Relaxed point defects in GeTi2O6 (P42/mnm)

Each is one defect in a periodic cell, named by the atoms that it adds and removes. Nearby atoms may have rearranged, and its site needn't be the most stable one. Unless it was free, the lattice is the bulk crystal's, which may come from another functional.

O in place of one Ti atom (Ge10O61Ti19, charge -1, atomic moments summing to 0.9 μB), loosely relaxed in r2SCAN:
90
Lattice="0 4.534 8.8065 9.068 -4.534 0 4.534 9.068 0" pbc="T T T"
O 3.187 3.209 0.028
O 12.229 3.176 0.002
Ge 4.535 9.067 0.018
O 5.52 8.125 1.239
O 12.699 5.437 1.317
O 5.408 -0.868 1.422
O 9.927 -0.858 1.425
O 3.644 0.862 1.411
O 8.218 0.902 1.429
Ti 11.283 2.176 1.356
Ti 6.799 2.256 1.447
O 5.419 3.663 1.428
O 9.989 3.657 1.414
O 3.694 5.44 1.412
O 8.224 5.393 1.43
Ti 6.904 -2.409 1.47
Ti 2.149 2.131 1.539
Ti 6.757 6.827 1.453
Ti 9.052 -0.059 2.947
Ti 4.558 -0.043 2.885
Ti 4.509 4.492 2.931
Ti 9.098 4.502 2.917
O 7.672 -1.361 2.985
O 1.431 1.449 3.007
O 5.94 1.396 2.965
O 10.559 1.471 2.982
O 7.695 3.146 2.972
O 3.156 3.187 2.979
O 5.945 5.908 2.969
O 10.462 5.927 2.984
O 7.66 7.677 2.991
O 3.32 7.652 3.071
O 4.49 8.381 3.205
O 5.226 8.033 4.335
O 3.65 0.949 4.377
O 8.186 0.94 4.376
Ge 2.277 2.294 4.404
Ge 6.813 2.273 4.394
O 5.459 3.626 4.396
O 10.038 3.624 4.407
O 0.918 3.658 4.418
O 3.628 5.442 4.43
O 8.202 5.406 4.391
Ge 6.886 6.686 4.37
Ge 11.276 6.846 4.399
O 9.947 8.167 4.398
Ge 2.25 6.754 4.511
O 12.594 5.59 4.607
O 5.932 1.395 5.812
O 3.155 3.146 5.83
O 7.691 3.137 5.82
O 5.942 5.927 5.797
O 7.593 7.718 5.76
O 12.142 7.778 5.835
Ti 9.02 9.16 5.822
Ti 4.422 9.252 5.821
O 5.959 10.435 5.81
Ti 9.073 0.071 5.875
O 10.449 1.389 5.889
Ti 4.555 4.538 5.857
Ti 9.097 4.532 5.894
O 10.391 5.98 5.854
O 3.133 7.681 5.863
Ti 6.766 6.884 7.329
Ti 11.323 6.915 7.291
O 8.193 0.88 7.379
Ti 6.808 2.289 7.359
O 0.849 3.639 7.352
O 5.43 3.677 7.363
O 9.948 3.674 7.395
O 3.687 5.418 7.38
O 8.184 5.423 7.367
Ti 2.358 6.867 7.434
O 5.393 8.19 7.373
O 9.916 8.201 7.379
O 8.195 9.931 7.357
O 3.645 9.984 7.394
Ti 6.786 11.362 7.354
O 3.226 3.149 8.755
O 7.695 3.199 8.787
Ge 4.55 4.528 8.802
Ge 9.027 4.532 8.799
O 1.358 5.893 8.773
O 5.9 5.899 8.802
O 10.415 5.885 8.791
O 7.718 7.719 8.798
Ge 4.55 9.065 8.792
Ge 9.069 9.087 8.803
O 5.93 10.378 8.766
O 10.411 10.438 8.768

O in place of one Ti atom (Ge10O61Ti19, charge -3, atomic moments summing to 0.9 μB), loosely relaxed in r2SCAN:
90
Lattice="0 4.534 8.8065 9.068 -4.534 0 4.534 9.068 0" pbc="T T T"
O 7.738 -1.402 0.045
Ge 9.085 -0.005 0.012
O 5.894 1.34 0.016
O 10.43 1.316 0.02
O 7.725 3.158 0.019
Ge 9.069 4.524 0.023
O 12.424 5.147 1.189
O 5.452 8.139 1.305
O 5.411 -0.866 1.44
O 3.677 0.849 1.413
O 8.196 0.872 1.421
O 5.421 3.647 1.403
O 9.979 3.674 1.434
O 3.703 5.399 1.398
O 8.195 5.385 1.439
Ti 6.749 -2.215 1.533
O 9.923 -0.914 1.454
Ti 2.167 2.146 1.527
Ti 6.779 2.262 1.452
Ti 11.452 2.366 1.533
Ti 6.697 6.885 1.478
O 13.02 5.895 2.1
Ti 9.057 0.026 2.937
Ti 4.512 4.548 2.914
Ti 9.032 4.55 2.934
O 7.543 -1.189 3.049
Ti 4.466 0.038 2.979
O 1.62 1.387 3.029
O 5.933 1.392 2.988
O 10.444 1.35 2.986
O 7.678 3.135 2.98
O 3.195 3.192 2.992
O 5.946 5.913 2.983
O 10.451 5.943 2.991
O 3.094 7.596 3.001
O 7.692 7.684 2.985
O 8.184 0.957 4.428
Ge 11.303 2.245 4.417
Ge 2.327 2.305 4.431
Ge 6.801 2.269 4.417
O 0.897 3.603 4.398
O 5.468 3.615 4.407
O 9.955 3.616 4.416
O 3.647 5.433 4.427
O 8.156 5.441 4.401
Ge 6.803 6.798 4.411
Ge 11.347 6.832 4.439
O 9.942 8.134 4.408
O 3.703 0.925 4.468
O 12.647 5.557 4.453
O 5.519 8.078 4.507
Ti 4.549 9.079 5.588
Ti 9.051 -0.014 5.838
O 10.461 1.369 5.842
O 3.189 3.144 5.846
O 7.669 3.141 5.846
Ti 4.566 4.52 5.849
O 10.413 5.939 5.845
O 3.117 7.659 5.833
O 5.981 10.459 5.821
O 5.96 1.372 5.854
Ti 9.058 4.515 5.879
O 5.976 5.869 5.854
O 7.737 7.628 5.861
O 12.158 7.732 5.877
Ti 9.141 8.992 5.903
O 0.926 3.611 7.29
Ti 6.771 6.826 7.344
O 3.663 9.905 7.342
O 8.211 0.841 7.394
Ti 6.812 2.241 7.392
O 9.941 3.64 7.387
O 5.448 3.665 7.385
O 3.676 5.396 7.385
O 8.188 5.372 7.404
Ti 11.347 6.656 7.386
Ti 2.332 6.829 7.36
O 5.426 8.158 7.351
O 9.961 8.184 7.427
O 8.199 9.894 7.38
Ti 6.829 11.244 7.354
O 12.297 7.635 8.746
Ge 4.534 9.026 8.744
Ge 4.634 13.467 8.712
O 3.215 3.144 8.779
Ge 4.537 4.499 8.8
O 1.318 5.855 8.806
O 3.182 7.693 8.804
O 5.908 10.383 8.773
O 10.356 10.479 8.78

O in place of one Ge atom (Ge9O61Ti20, charge -2), loosely relaxed in r2SCAN:
90
Lattice="0 4.534 8.8065 9.068 -4.534 0 4.534 9.068 0" pbc="T T T"
Ge 4.493 0.013 0.009
Ge 9.071 -0.009 -0.001
O 10.449 1.355 0.012
O 7.73 3.155 0.002
O 10.413 5.906 0.014
O 9.927 -0.869 1.429
O 5.412 -0.843 1.408
O 3.65 0.869 1.437
O 8.191 0.871 1.408
Ti 2.213 2.23 1.412
O 5.424 3.668 1.404
O 10 3.673 1.414
O 8.206 5.372 1.41
O 3.695 5.456 1.401
Ti 6.845 -2.271 1.458
Ti 6.806 2.253 1.458
Ti 11.329 2.267 1.505
Ti 6.729 6.854 1.45
O 5.471 8.127 1.58
O 12.672 5.61 1.796
Ti 4.578 9.066 2.848
Ti 4.562 -0.064 2.934
Ti 4.555 4.492 2.905
Ti 9.029 4.613 2.923
O 7.607 -1.286 3.005
Ti 9.026 0.001 2.979
O 1.445 1.387 2.983
O 5.939 1.395 2.967
O 10.473 1.411 2.96
O 7.683 3.146 2.966
O 3.185 3.164 2.975
O 5.963 5.878 2.992
O 10.381 5.987 3.001
O 7.742 7.618 2.997
O 3.149 7.677 2.978
O 0.934 3.606 4.349
O 3.654 0.891 4.372
O 8.175 0.932 4.385
Ge 2.312 2.26 4.38
Ge 6.821 2.254 4.394
Ge 11.334 2.299 4.415
O 5.478 3.639 4.406
O 9.974 3.631 4.388
O 3.621 5.449 4.394
O 8.134 5.406 4.439
O 12.691 5.462 4.449
Ge 6.792 6.79 4.404
Ge 11.349 6.798 4.39
O 5.468 8.129 4.426
O 9.989 8.169 4.437
O 5.901 1.418 5.811
O 10.444 1.41 5.82
O 3.222 3.102 5.792
Ti 4.49 4.555 5.813
O 5.93 5.913 5.843
O 10.427 5.915 5.79
O 12.218 7.645 5.811
O 3.153 7.681 5.817
O 7.687 7.661 5.829
Ti 4.534 9.053 5.787
O 5.998 10.412 5.796
Ti 9.156 -0.105 5.902
O 7.699 3.085 5.858
Ti 9.059 4.476 5.857
Ti 9.04 9.08 5.855
O 1.004 3.59 7.144
O 7.975 0.676 7.322
Ti 11.28 6.716 7.273
Ti 6.786 6.805 7.343
Ti 6.78 11.317 7.339
Ti 6.668 2.318 7.35
O 5.39 3.672 7.392
O 9.959 3.681 7.377
O 3.661 5.4 7.364
O 8.2 5.402 7.383
Ti 2.239 6.766 7.385
O 5.429 8.196 7.374
O 9.954 8.174 7.371
O 3.658 9.937 7.36
O 8.226 9.918 7.381
O 12.266 7.727 8.637
O 12.716 9.115 8.582
O 7.723 3.143 8.762
O 3.183 3.164 8.799
O 5.881 5.895 8.801
O 1.418 5.975 8.791
O 3.202 7.732 8.805
Ge 9.087 9.038 8.8
Ge 4.524 9.065 8.773
O 5.899 10.415 8.784

O in place of one Ge atom (Ge9O61Ti20, charge -4), loosely relaxed in r2SCAN:
90
Lattice="0 4.534 8.8065 9.068 -4.534 0 4.534 9.068 0" pbc="T T T"
Ge 9.077 0.021 0.004
O 10.427 1.329 0.002
O 8.557 -3.31 1.123
O 5.438 -0.874 1.398
O 9.931 -0.895 1.411
O 3.692 0.86 1.424
O 8.194 0.87 1.431
Ti 2.261 2.237 1.386
Ti 11.42 2.377 1.427
O 9.925 3.627 1.431
O 5.438 3.656 1.4
O 3.696 5.403 1.4
O 8.206 5.377 1.4
Ti 6.76 6.823 1.434
Ti 6.883 -2.286 1.466
Ti 6.824 2.259 1.454
O 5.47 8.097 1.602
O 12.073 4.95 1.757
Ti 4.586 9.086 2.804
Ti 4.589 -0.073 2.929
Ti 4.505 4.543 2.91
Ti 9.027 4.607 2.944
O 7.674 -1.439 2.981
Ti 9.138 0.016 3.003
O 1.429 1.397 2.961
O 5.937 1.381 2.953
O 10.477 1.361 2.97
O 3.186 3.146 2.962
O 7.674 3.143 2.959
O 5.968 5.877 2.983
O 10.306 6.035 3.027
O 3.211 7.541 3.023
O 7.752 7.617 2.978
O 3.635 0.881 4.34
O 8.147 0.897 4.355
Ge 6.823 2.247 4.385
Ge 2.29 2.268 4.37
O 0.941 3.6 4.366
O 5.474 3.619 4.359
O 9.991 3.623 4.359
O 3.634 5.388 4.424
O 8.137 5.418 4.429
O 12.679 5.437 4.404
Ge 2.277 6.764 4.402
Ge 6.8 6.804 4.387
Ge 11.32 6.785 4.421
O 5.468 8.157 4.367
O 10.012 8.193 4.439
O 5.864 1.444 5.79
O 10.46 1.399 5.811
O 3.226 3.075 5.789
O 7.662 3.169 5.79
Ti 4.605 4.46 5.834
O 5.937 5.923 5.816
O 10.442 5.893 5.812
O 12.214 7.647 5.818
O 3.165 7.668 5.798
O 7.679 7.68 5.808
Ti 4.523 9.055 5.775
O 5.984 10.409 5.783
Ti 9.116 4.496 5.861
Ti 9.041 9.139 5.86
Ti 9.049 -0.022 5.997
O 8.109 0.945 7.177
O 0.973 3.588 7.194
O 3.687 5.4 7.346
Ti 6.815 6.801 7.329
O 3.692 9.923 7.337
Ti 6.749 11.376 7.315
Ti 6.861 2.239 7.351
O 9.935 3.643 7.376
O 5.397 3.664 7.368
O 8.21 5.422 7.361
Ti 2.279 6.738 7.352
Ti 11.362 6.801 7.386
O 5.44 8.187 7.352
O 9.959 8.187 7.358
O 8.213 9.918 7.382
O 3.187 3.169 8.802
O 7.662 3.263 8.752
Ge 4.535 4.532 8.789
O 1.531 5.924 8.772
O 5.901 5.891 8.785
O 12.216 7.602 8.759
O 3.219 7.737 8.785
O 7.732 7.695 8.79
Ge 4.555 9.053 8.767
Ge 9.107 9.055 8.794
O 5.909 10.412 8.786
O 10.431 10.433 8.786

O in place of one Ge atom (Ge9O61Ti20, charge -1, atomic moments summing to 0.9 μB), loosely relaxed in r2SCAN:
90
Lattice="0 4.534 8.8065 9.068 -4.534 0 4.534 9.068 0" pbc="T T T"
Ge 4.487 0.024 0.019
O 10.46 1.383 0.004
Ti 6.814 -2.289 1.448
O 5.406 -0.848 1.408
O 9.932 -0.842 1.423
O 3.647 0.879 1.442
O 8.19 0.878 1.404
Ti 2.215 2.25 1.418
O 5.422 3.682 1.404
O 9.998 3.652 1.418
O 8.213 5.367 1.414
O 3.685 5.469 1.406
Ti 6.794 2.27 1.458
Ti 6.738 6.848 1.455
Ti 11.273 2.192 1.578
O 5.471 8.126 1.58
O 12.628 5.54 1.712
Ti 4.566 9.057 2.836
Ti 4.548 -0.055 2.932
Ti 4.569 4.489 2.918
Ti 9.035 4.597 2.929
O 7.627 -1.326 2.981
Ti 8.981 -0.009 2.953
O 1.425 1.4 2.972
O 5.932 1.397 2.966
O 10.459 1.394 3.006
O 7.682 3.138 2.971
O 3.187 3.165 2.978
O 5.959 5.884 2.992
O 10.384 5.981 2.999
O 7.736 7.625 2.997
O 3.137 7.668 2.988
O 0.937 3.605 4.341
O 3.654 0.891 4.379
O 8.165 0.912 4.38
Ge 6.816 2.241 4.395
Ge 2.317 2.251 4.377
Ge 11.344 2.319 4.447
O 5.479 3.637 4.413
O 9.973 3.629 4.399
O 8.131 5.406 4.436
O 3.618 5.455 4.399
O 12.688 5.465 4.433
Ge 6.791 6.795 4.402
Ge 11.354 6.799 4.379
O 5.463 8.141 4.42
O 10 8.167 4.422
O 5.923 1.4 5.83
O 10.443 1.413 5.832
O 3.226 3.1 5.79
Ti 4.475 4.567 5.813
O 5.926 5.922 5.841
O 10.426 5.912 5.783
O 12.215 7.65 5.811
O 3.16 7.7 5.837
O 7.687 7.661 5.829
Ti 4.55 9.074 5.784
Ti 9.047 9.065 5.846
O 5.997 10.418 5.791
Ti 9.201 -0.123 5.851
O 7.695 3.071 5.864
Ti 9.027 4.46 5.854
O 1.02 3.587 7.128
Ti 11.241 6.693 7.232
Ti 6.768 6.809 7.343
Ti 6.806 11.313 7.341
O 8.025 0.645 7.384
Ti 6.642 2.344 7.362
O 5.39 3.68 7.396
O 9.957 3.697 7.375
O 3.66 5.4 7.369
O 8.192 5.403 7.378
Ti 2.247 6.787 7.396
O 5.421 8.213 7.372
O 9.96 8.164 7.374
O 8.235 9.909 7.378
O 3.667 9.996 7.373
O 12.886 9.039 8.546
O 12.276 7.84 8.662
O 7.717 3.142 8.765
O 3.189 3.167 8.801
Ge 9.06 4.529 8.798
O 5.872 5.901 8.805
O 1.42 5.993 8.798
O 7.724 7.69 8.806
O 3.206 7.752 8.803
Ge 9.079 9.02 8.804
Ge 4.521 9.089 8.775
O 5.901 10.425 8.786
O 10.422 10.41 8.805

O in place of one Ge atom (Ge9O61Ti20, charge -3, atomic moments summing to 0.9 μB), loosely relaxed in r2SCAN:
90
Lattice="0 4.534 8.8065 9.068 -4.534 0 4.534 9.068 0" pbc="T T T"
Ge 9.071 0.006 0.002
O 8.633 -3.205 1.373
Ti 6.705 -2.144 1.43
O 9.933 -0.893 1.418
O 5.391 -0.849 1.398
O 3.691 0.872 1.414
O 8.191 0.864 1.424
Ti 6.811 2.234 1.436
Ti 2.251 2.262 1.398
Ti 11.392 2.276 1.419
O 5.44 3.646 1.403
O 9.963 3.648 1.421
O 3.697 5.384 1.406
O 8.216 5.379 1.41
Ti 6.791 6.791 1.424
O 12.166 5.01 1.602
O 5.479 8.09 1.574
Ti 4.636 8.985 2.832
Ti 4.525 4.521 2.923
Ti 9.054 4.531 2.939
O 7.645 -1.403 2.953
Ti 4.491 0.015 2.971
Ti 9.105 0.012 3.012
O 1.478 1.363 2.974
O 5.931 1.388 2.952
O 10.465 1.357 2.977
O 3.183 3.143 2.972
O 7.685 3.134 2.952
O 5.978 5.872 2.973
O 10.391 5.977 2.98
O 3.186 7.562 2.996
O 7.734 7.64 2.973
O 3.641 0.901 4.385
O 8.145 0.903 4.366
Ge 6.827 2.249 4.382
Ge 2.271 2.28 4.384
O 0.919 3.593 4.366
O 5.475 3.61 4.369
O 9.991 3.613 4.372
O 3.643 5.407 4.406
O 8.166 5.427 4.395
O 12.694 5.438 4.378
Ge 2.282 6.768 4.401
Ge 6.816 6.781 4.381
Ge 11.333 6.788 4.395
O 5.47 8.133 4.381
O 9.993 8.17 4.399
O 5.887 1.418 5.792
O 10.467 1.388 5.814
O 3.209 3.096 5.792
O 7.662 3.17 5.79
Ti 4.588 4.478 5.839
O 5.952 5.912 5.811
O 10.453 5.901 5.802
O 3.163 7.675 5.797
O 7.695 7.664 5.804
O 12.205 7.654 5.816
Ti 4.502 9.071 5.778
O 5.973 10.407 5.787
Ti 9.105 4.534 5.862
Ti 9.092 9.088 5.879
Ti 9.064 -0.012 6.011
O 8.124 0.94 7.231
O 0.961 3.571 7.197
Ti 6.869 2.229 7.319
O 3.674 5.411 7.333
Ti 6.812 6.824 7.32
O 5.443 8.185 7.347
O 3.696 9.925 7.345
Ti 6.757 11.358 7.307
O 9.922 3.639 7.372
O 5.394 3.672 7.364
O 8.204 5.414 7.362
Ti 2.256 6.759 7.36
Ti 11.396 6.804 7.384
O 9.968 8.186 7.367
O 8.214 9.906 7.37
O 3.188 3.171 8.796
O 7.652 3.242 8.775
Ge 4.505 4.55 8.763
O 10.418 5.841 8.799
O 1.507 5.941 8.783
O 5.897 5.886 8.781
O 12.201 7.588 8.79
O 3.223 7.738 8.782
O 7.739 7.692 8.793
Ge 4.567 9.044 8.772
Ge 9.097 9.057 8.796
O 5.915 10.402 8.788
O 10.402 10.46 8.783

Ti in place of one O atom (Ge10O59Ti21, charge +2), loosely relaxed in r2SCAN:
90
Lattice="0 4.534 8.8065 9.068 -4.534 0 4.534 9.068 0" pbc="T T T"
O 7.719 -1.413 0.019
O 3.173 -1.281 0.001
Ge 9.073 -0.109 0.015
Ge 4.484 0.079 0.036
O 5.86 1.375 0.028
O 7.704 3.171 0.041
Ge 9.067 4.501 0.031
O 12.194 3.08 0.116
O 10.428 5.858 0.062
O 5.92 5.972 0.1
Ti 6.721 -2.228 1.449
O 10.088 -1.101 1.431
O 5.363 -0.815 1.438
O 8.232 0.803 1.418
O 3.455 1.044 1.438
Ti 11.151 2.097 1.414
O 5.293 3.595 1.442
O 9.907 3.588 1.449
O 3.566 5.244 1.446
O 8.22 5.417 1.448
Ti 6.955 6.841 1.446
Ti 1.373 1.381 1.483
Ti 6.809 2.273 1.454
Ti 3.074 3.076 1.539
O 12.88 5.478 1.505
O 5.496 8.377 1.51
O 7.638 -1.404 2.971
Ti 4.595 -0.008 3.043
Ti 8.956 -0.006 3.005
O 10.438 1.306 2.998
O 5.916 1.412 2.987
O 7.667 3.125 2.971
Ti 9.075 4.491 2.99
O 10.467 5.892 2.965
O 5.957 6.029 2.971
O 3.054 7.543 2.954
O 7.717 7.7 3.004
Ti 4.666 4.685 3.1
Ti 4.298 8.795 3.062
O 3.312 3.295 3.319
Ge 2.09 2.084 4.211
O 3.653 0.871 4.425
O 8.121 0.895 4.413
Ge 11.272 2.188 4.432
Ge 6.795 2.275 4.417
O 0.83 3.611 4.395
O 9.953 3.58 4.405
O 8.153 5.426 4.405
O 12.712 5.439 4.37
Ge 6.845 6.829 4.432
Ge 11.322 6.761 4.391
O 9.99 8.146 4.421
O 5.465 8.183 4.401
O 5.552 3.709 4.463
O 3.684 5.523 4.477
O 10.435 1.335 5.825
O 5.893 1.413 5.833
O 10.461 5.884 5.828
O 3.112 7.701 5.772
O 12.174 7.65 5.804
Ti 9.099 -0.054 5.872
O 3.132 3.147 5.858
O 7.69 3.1 5.861
Ti 4.519 4.474 5.944
Ti 9.027 4.523 5.898
O 5.941 5.96 5.853
O 7.718 7.665 5.856
Ti 4.561 9.088 5.923
Ti 9.036 9.097 5.906
O 5.919 10.437 5.87
Ti 6.781 2.232 7.344
Ti 6.794 6.759 7.343
Ti 11.321 6.812 7.286
Ti 2.303 6.854 7.285
Ti 6.838 11.361 7.271
O 8.068 0.769 7.385
O 0.786 3.558 7.39
O 9.92 3.618 7.367
O 5.409 3.664 7.438
O 3.669 5.44 7.381
O 8.179 5.365 7.41
O 9.958 8.18 7.416
O 5.514 8.265 7.371
O 8.197 9.942 7.426
O 3.727 10.05 7.367
O 1.254 5.786 8.505
O 3.308 7.849 8.499
O 10.405 5.785 8.75
Ge 13.444 8.929 8.77
Ge 4.664 9.2 8.771

Ti in place of one O atom (Ge10O59Ti21, charge +4), loosely relaxed in r2SCAN:
90
Lattice="0 4.534 8.8065 9.068 -4.534 0 4.534 9.068 0" pbc="T T T"
Ge 0.062 0.083 0.034
O 5.81 1.395 0.038
O 1.382 1.47 0.045
O 10.409 5.875 0.013
O 3.165 -1.365 0.05
O 12.301 3.178 0.079
O 5.401 -0.883 1.329
Ti 2.345 2.662 1.337
Ti 6.774 -2.299 1.388
O 8.168 0.911 1.381
Ti 11.223 2.157 1.395
Ti 6.821 2.408 1.405
O 9.926 3.63 1.414
O 5.43 3.73 1.413
O 8.186 5.344 1.414
O 3.619 5.384 1.405
Ti 6.851 6.618 1.367
O 9.884 -0.839 1.458
O 3.52 0.846 1.533
O 12.766 5.46 1.456
O 5.594 8.458 1.615
O 3.129 3.218 2.923
Ti 6.979 9.207 2.877
O 7.385 -1.204 2.988
Ti 5.18 -0.179 3.022
Ti 8.883 0.151 2.968
O 5.986 1.429 2.985
O 10.396 1.403 2.975
O 7.678 3.141 2.976
Ti 9.124 4.475 2.974
Ti 4.518 4.595 2.954
O 10.497 5.887 2.979
O 5.925 5.995 2.968
O 3.079 7.586 2.973
O 7.841 7.58 2.974
Ti 4.167 8.964 2.964
O 3.742 0.682 4.209
O 5.603 8.357 4.205
Ge 2.016 2.351 4.316
O 0.751 3.68 4.336
Ge 11.289 2.213 4.421
Ge 6.79 2.356 4.439
O 9.975 3.598 4.419
O 5.44 3.67 4.382
O 3.587 5.435 4.393
O 8.172 5.406 4.402
O 12.754 5.522 4.378
Ge 6.833 6.698 4.428
Ge 11.348 6.74 4.445
O 8.115 0.977 4.484
O 10.032 8.052 4.615
O 3.086 3.101 5.698
O 5.849 1.44 5.811
O 10.442 1.369 5.832
O 5.846 5.959 5.806
O 3.172 7.671 5.771
O 7.626 7.67 5.819
Ti 9.019 -0.002 5.909
O 7.653 3.173 5.868
Ti 4.495 4.498 5.857
Ti 9.112 4.567 5.896
O 10.517 5.863 5.87
O 12.251 7.657 5.851
Ti 4.539 9.061 5.942
Ti 8.973 9.094 5.893
O 5.879 10.481 5.915
Ti 6.774 2.274 7.305
Ti 6.744 6.735 7.341
Ti 2.201 6.759 7.3
Ti 6.828 11.406 7.271
O 8.176 0.882 7.417
O 9.92 3.644 7.394
O 0.914 3.737 7.432
O 5.349 3.666 7.371
O 3.598 5.382 7.38
O 8.147 5.401 7.37
Ti 11.381 6.894 7.362
O 5.424 8.213 7.378
O 9.959 8.203 7.366
O 3.67 9.962 7.358
O 8.178 9.957 7.398
O 10.407 5.878 8.748
O 7.705 7.708 8.75
O 3.23 7.769 8.695
O 7.683 3.17 8.804
Ge 9.007 4.522 8.791
Ge 4.472 4.552 8.802
Ge 9.089 9.043 8.786
Ge 4.567 9.133 8.787
O 5.849 10.488 8.784

Ti in place of one O atom (Ge10O59Ti21, charge +6), loosely relaxed in r2SCAN:
90
Lattice="0 4.534 8.8065 9.068 -4.534 0 4.534 9.068 0" pbc="T T T"
O 3.21 -1.355 0.035
Ge 4.525 0.083 0.003
O 5.839 1.438 0.022
Ge 4.533 4.553 0.017
O 5.858 5.946 0.044
Ge 4.571 9.061 0.027
O 12.335 3.122 0.082
Ti 2.135 2.436 1.183
O 5.456 -0.855 1.318
Ti 6.792 -2.317 1.391
O 9.911 -0.79 1.425
O 8.161 0.92 1.37
Ti 11.232 2.137 1.372
Ti 6.84 2.399 1.419
O 9.967 3.651 1.403
O 8.223 5.359 1.416
O 12.777 5.424 1.439
Ti 6.958 6.649 1.386
O 3.554 0.849 1.491
O 5.389 3.703 1.469
O 3.575 5.293 1.47
O 5.633 8.442 1.593
Ti 8.885 0.133 2.923
O 10.358 1.43 2.939
Ti 4.721 4.766 2.948
Ti 7.01 9.191 2.889
O 7.465 -1.229 2.982
Ti 5.192 -0.168 3.011
O 5.986 1.446 2.978
O 1.723 1.888 3.032
O 7.684 3.181 2.971
Ti 9.175 4.457 2.963
O 10.522 5.908 2.975
O 5.98 6.07 2.998
O 3.127 7.548 2.965
O 7.927 7.579 2.952
Ti 4.188 8.95 2.951
O 3.725 0.72 4.206
O 5.673 8.392 4.181
O 5.406 3.678 4.342
O 3.513 5.325 4.322
O 8.091 1.001 4.438
Ge 11.27 2.172 4.369
Ge 6.78 2.387 4.42
O 10.017 3.611 4.415
O 0.789 3.819 4.406
O 8.202 5.421 4.395
O 12.775 5.506 4.382
Ge 11.379 6.761 4.439
Ge 6.932 6.758 4.464
O 10.072 8.096 4.603
Ge 1.922 2.536 4.672
O 3.234 7.627 5.712
O 10.423 1.412 5.834
O 5.86 1.482 5.809
O 3.168 3.108 5.799
O 5.856 6.006 5.774
O 7.672 7.708 5.845
O 12.286 7.666 5.846
Ti 8.905 0.157 5.92
O 7.671 3.181 5.851
Ti 4.532 4.6 5.871
Ti 9.123 4.591 5.876
O 10.54 5.882 5.859
Ti 9.021 9.185 5.886
O 5.908 10.463 5.907
Ti 4.533 9.077 5.952
Ti 2.282 6.87 7.193
Ti 6.772 2.369 7.324
O 8.156 5.414 7.348
Ti 11.369 6.916 7.331
O 0.917 3.709 7.412
O 5.38 3.725 7.366
O 9.965 3.672 7.374
O 3.616 5.416 7.374
Ti 6.798 6.803 7.352
O 5.427 8.232 7.394
O 9.99 8.232 7.357
O 3.671 9.928 7.371
O 8.186 9.959 7.408
Ti 6.805 11.417 7.416
O 8.139 0.864 7.454
O 10.401 5.9 8.726
O 1.324 5.975 8.748
O 3.214 7.724 8.745
O 7.723 3.176 8.796
Ge 9.023 4.554 8.764
O 7.722 7.734 8.769
Ge 9.123 9.058 8.779
O 10.417 10.446 8.805

Ti in place of one O atom (Ge10O59Ti21, charge +3, atomic moments summing to 0.9 μB), loosely relaxed in r2SCAN:
90
Lattice="0 4.534 8.8065 9.068 -4.534 0 4.534 9.068 0" pbc="T T T"
O 7.724 -1.412 0.025
O 3.171 -1.266 0.01
Ge 4.486 0.08 0.025
O 5.853 1.375 0.035
O 7.698 3.171 0.046
Ge 9.067 4.499 0.034
O 12.196 3.069 0.121
O 10.43 5.859 0.068
O 5.924 5.977 0.108
O 10.139 -1.146 1.433
O 5.344 -0.801 1.436
O 8.252 0.789 1.417
O 3.411 1.098 1.437
Ti 11.133 2.104 1.412
O 5.27 3.59 1.439
O 9.902 3.583 1.449
O 3.563 5.221 1.444
O 8.225 5.418 1.449
Ti 6.705 -2.209 1.45
Ti 1.349 1.356 1.477
Ti 6.822 2.262 1.454
Ti 3.114 3.121 1.518
O 12.891 5.482 1.499
Ti 6.973 6.836 1.451
O 5.506 8.393 1.51
O 3.061 7.536 2.949
O 7.635 -1.401 2.969
Ti 8.951 -0.007 3.025
O 10.439 1.298 2.993
O 5.918 1.41 2.986
O 7.663 3.125 2.97
Ti 9.076 4.491 2.993
O 10.469 5.893 2.963
O 5.959 6.039 2.97
O 7.721 7.705 3.006
Ti 4.602 -0.008 3.062
Ti 4.678 4.704 3.112
Ti 4.296 8.794 3.067
O 3.305 3.292 3.289
Ge 2.095 2.087 4.231
O 3.658 0.872 4.435
O 8.119 0.895 4.418
Ge 11.269 2.184 4.423
Ge 6.792 2.275 4.416
O 0.828 3.609 4.4
O 9.951 3.575 4.4
O 8.151 5.429 4.403
O 12.713 5.436 4.367
Ge 6.849 6.838 4.433
Ge 11.325 6.758 4.391
O 9.991 8.145 4.428
O 5.465 8.185 4.401
O 5.545 3.71 4.46
O 3.682 5.515 4.476
O 10.439 1.332 5.821
O 5.89 1.416 5.834
O 10.46 5.877 5.824
O 5.938 5.962 5.848
O 12.176 7.646 5.806
O 3.11 7.699 5.766
Ti 9.104 -0.056 5.879
O 3.128 3.146 5.854
O 7.685 3.098 5.859
Ti 4.522 4.47 5.948
Ti 9.02 4.521 5.891
O 7.717 7.667 5.86
Ti 4.564 9.093 5.924
Ti 9.033 9.094 5.921
O 5.925 10.438 5.881
Ti 6.78 2.223 7.34
Ti 6.788 6.755 7.338
Ti 11.316 6.805 7.278
Ti 2.306 6.859 7.269
Ti 6.844 11.368 7.277
O 8.061 0.76 7.388
O 0.784 3.555 7.395
O 9.915 3.609 7.367
O 5.409 3.663 7.437
O 3.666 5.444 7.384
O 8.171 5.364 7.403
O 9.96 8.176 7.425
O 5.515 8.268 7.368
O 8.2 9.949 7.435
O 3.733 10.053 7.364
O 1.253 5.785 8.517
O 3.307 7.853 8.479
Ge 9.066 4.427 8.805
O 10.407 5.769 8.755
Ge 13.43 8.915 8.762
Ge 4.675 9.211 8.76
